Relaxed point defects in TaHf3Mo4C8 (P63/mmc)

Each is one defect in a periodic cell, named by the atoms that it adds and removes. Nearby atoms may have rearranged, and its site needn't be the most stable one. Unless it was free, the lattice is the bulk crystal's, which may come from another functional.

One interstitial H atom (C16HHf6Mo8Ta2), relaxed in r2SCAN with the lattice free:
33
Lattice="6.2501 0.0018 0 3.1234 -5.4136 0 0 0 -10.5266" pbc="T T T"
Hf 4.686 -2.71 -10.525
Ta 6.245 0 -10.513
C 4.662 -4.527 -9.202
C 7.833 -4.527 -9.201
C 3.124 -1.808 -9.184
C 6.248 -1.78 -9.202
Mo 3.123 -3.619 -7.914
Mo 6.251 -3.613 -7.914
Mo 1.555 -0.902 -7.914
Mo 4.693 -0.902 -7.914
C 4.662 -4.527 -6.626
C 7.833 -4.527 -6.627
C 3.124 -1.808 -6.644
C 6.248 -1.78 -6.626
Hf 4.686 -2.71 -5.303
Hf 7.811 -2.71 -5.301
Hf 3.125 -0.003 -5.301
Ta 6.245 0 -5.315
C 3.103 -3.657 -3.97
C 1.535 -0.89 -3.964
C 4.715 -0.865 -3.97
C 6.269 -3.624 -3.948
Mo 4.677 -4.538 -2.651
Mo 7.817 -4.517 -2.651
H 4.683 -2.708 -2.651
Mo 3.099 -1.794 -2.651
Mo 6.265 -1.788 -2.651
C 6.269 -3.624 -1.354
C 3.103 -3.657 -1.331
C 1.535 -0.89 -1.338
C 4.715 -0.865 -1.331
Hf 7.811 -2.71 0
Hf 3.125 -0.003 0
